Relaxed structures: P63/mmc Hf2S(0001) on P3121 Te(10-10)

8 cells of Hf2S(0001) on 3 of Te(10-10), with [1-100] along [0001]; the film is strained by +2.1% and −0.5% in the plane and −0.6% along its normal. The learned potential PET-MAD placed the film on the substrate, for up to three pairs of terminations. DFT then relaxed up to 6 Å on each side of the interface, with the rest of the substrate held and the rest of the film rigid, and the same atoms of each slab alone.

The strained slab of P63/mmc Hf2S(0001) alone (32 Hf and 16 S atoms), relaxed in r2SCAN+rVV10:
48
Lattice="0 5.9503 0 -13.3997 0 0 0 0 23.04" pbc="T T F"
Hf -11.211 1.369 6.63
Hf -7.861 1.365 6.63
Hf -4.508 1.366 6.629
Hf -1.161 1.367 6.63
Hf -12.886 4.53 6.659
Hf -9.538 4.529 6.659
Hf -6.189 4.533 6.659
Hf -2.836 4.532 6.659
Hf -12.887 2.471 8.935
Hf -9.537 2.471 8.934
Hf -6.187 2.47 8.933
Hf -2.837 2.471 8.934
Hf -11.213 5.447 8.994
Hf -7.863 5.446 8.995
Hf -4.513 5.446 8.994
Hf -1.162 5.446 8.994
S -12.887 0.516 10.728
S -9.537 0.516 10.728
S -6.187 0.516 10.728
S -2.837 0.516 10.727
S -11.211 3.471 10.72
S -7.861 3.47 10.72
S -4.512 3.47 10.72
S -1.162 3.47 10.72
Hf -12.887 2.471 12.47
Hf -9.537 2.471 12.47
Hf -6.187 2.471 12.47
Hf -2.837 2.471 12.47
Hf -11.212 5.447 12.47
Hf -7.862 5.447 12.47
Hf -4.512 5.447 12.47
Hf -1.162 5.447 12.47
Hf -11.211 1.464 14.875
Hf -7.861 1.464 14.875
Hf -4.511 1.464 14.875
Hf -1.161 1.464 14.875
Hf -12.886 4.439 14.875
Hf -9.536 4.439 14.875
Hf -6.186 4.439 14.875
Hf -2.836 4.439 14.875
S -12.889 0.454 16.395
S -9.539 0.454 16.395
S -6.189 0.454 16.395
S -2.839 0.454 16.395
S -11.214 3.429 16.395
S -7.864 3.429 16.395
S -4.514 3.429 16.395
S -1.164 3.429 16.395
